Relaxed surfaces of NaZnAs (P4/nmm)

Miller indices refer to the conventional cell with roughly a = 4.2 Å, c = 7.0 Å. A slab's termination, or an adsorbate's site, needn't be the most stable one. Unless it was free, the lattice is the bulk crystal's, which may come from another functional.

A (100) slab (8 As, 8 Na and 8 Zn atoms), relaxed in r2SCAN+rVV10:
24
Lattice="4.1194 0 0 0 6.9902 0 0 0 29.238" pbc="T T F"
As 3.09 5.481 7.346
Na 3.09 2.456 7.394
Zn 1.03 6.684 7.586
As 1.03 1.514 9.381
Na 1.03 4.457 9.515
Zn 3.09 6.913 9.461
Na 3.09 2.427 11.474
Zn 1.03 6.971 11.506
As 3.09 5.456 11.581
As 1.03 1.525 13.538
Na 1.03 4.527 13.614
Zn 3.09 6.986 13.614
Zn 1.03 0.004 15.624
Na 3.09 2.463 15.624
As 3.09 5.465 15.7
Zn 3.09 0.019 17.732
As 1.03 1.534 17.657
Na 1.03 4.564 17.764
Na 3.09 2.534 19.723
Zn 1.03 0.077 19.777
As 3.09 5.476 19.857
Zn 3.09 0.306 21.652
Na 1.03 4.534 21.844
As 1.03 1.509 21.892

A (100) slab (16 As, 16 Na and 16 Zn atoms), relaxed in r2SCAN+rVV10:
48
Lattice="4.1194 0 0 0 13.9804 0 0 0 31.2977" pbc="T T F"
As 3.09 12.504 7.394
Na 3.09 9.634 7.476
Zn 1.03 13.734 7.616
As 1.03 8.401 9.284
Zn 3.09 0.056 9.42
As 1.03 1.543 9.443
Na 1.03 4.452 9.425
Na 1.03 11.516 9.53
Zn 3.09 7.17 9.632
As 3.09 5.434 11.401
Zn 1.03 0.005 11.472
Na 3.09 2.383 11.465
Zn 1.03 6.991 11.531
Na 3.09 9.532 11.573
As 3.09 12.461 11.615
Na 1.03 4.499 13.533
As 1.03 1.514 13.605
Zn 3.09 7.004 13.575
As 1.03 8.512 13.558
Na 1.03 11.557 13.613
Zn 3.09 13.972 13.612
Na 3.09 2.455 15.621
As 3.09 5.454 15.552
Zn 1.03 13.972 15.646
Zn 1.03 6.982 15.651
Na 3.09 9.446 15.677
As 3.09 12.444 15.746
Zn 3.09 0.013 17.723
As 1.03 1.522 17.739
Na 1.03 4.567 17.685
Zn 3.09 6.981 17.686
As 1.03 8.505 17.693
Na 1.03 11.489 17.765
Na 3.09 2.542 19.725
As 3.09 5.47 19.683
Zn 1.03 0.001 19.766
Zn 1.03 6.995 19.826
Na 3.09 9.373 19.832
As 3.09 12.425 19.896
Zn 3.09 0.179 21.665
Na 1.03 4.526 21.768
Zn 3.09 7.046 21.878
As 1.03 8.533 21.855
Na 1.03 11.442 21.873
As 1.03 1.411 22.014
Zn 1.03 6.744 23.682
Na 3.09 2.644 23.821
As 3.09 5.513 23.904

A (100) slab (12 As, 12 Na and 12 Zn atoms), relaxed in r2SCAN+rVV10 with the first 12 atoms held:
36
Lattice="4.1194 0 0 0 6.9902 0 0 0 37.4769" pbc="T T F"
Zn 1.03 0 15.649
Na 3.09 2.454 15.649
As 3.09 5.459 15.649
Zn 3.09 0 17.709
As 1.03 1.531 17.709
Na 1.03 4.536 17.709
Zn 1.03 0 19.768
Na 3.09 2.454 19.768
As 3.09 5.459 19.768
Zn 3.09 0 21.828
As 1.03 1.531 21.828
Na 1.03 4.536 21.828
As 3.09 5.505 7.329
Na 3.09 2.472 7.392
Zn 1.03 6.704 7.581
As 1.03 1.529 9.386
Na 1.03 4.471 9.501
Zn 3.09 6.925 9.452
Na 3.09 2.436 11.477
Zn 1.03 6.98 11.509
As 3.09 5.467 11.56
Zn 3.09 0.002 13.598
As 1.03 1.53 13.559
Na 1.03 4.529 13.589
Na 3.09 2.462 23.888
As 3.09 5.46 23.918
Zn 1.03 6.988 23.879
As 1.03 1.524 25.917
Zn 3.09 0.011 25.968
Na 1.03 4.555 25.999
Zn 1.03 0.065 28.025
Na 3.09 2.519 27.976
As 3.09 5.461 28.09
Zn 3.09 0.286 29.896
As 1.03 1.485 30.148
Na 1.03 4.518 30.084
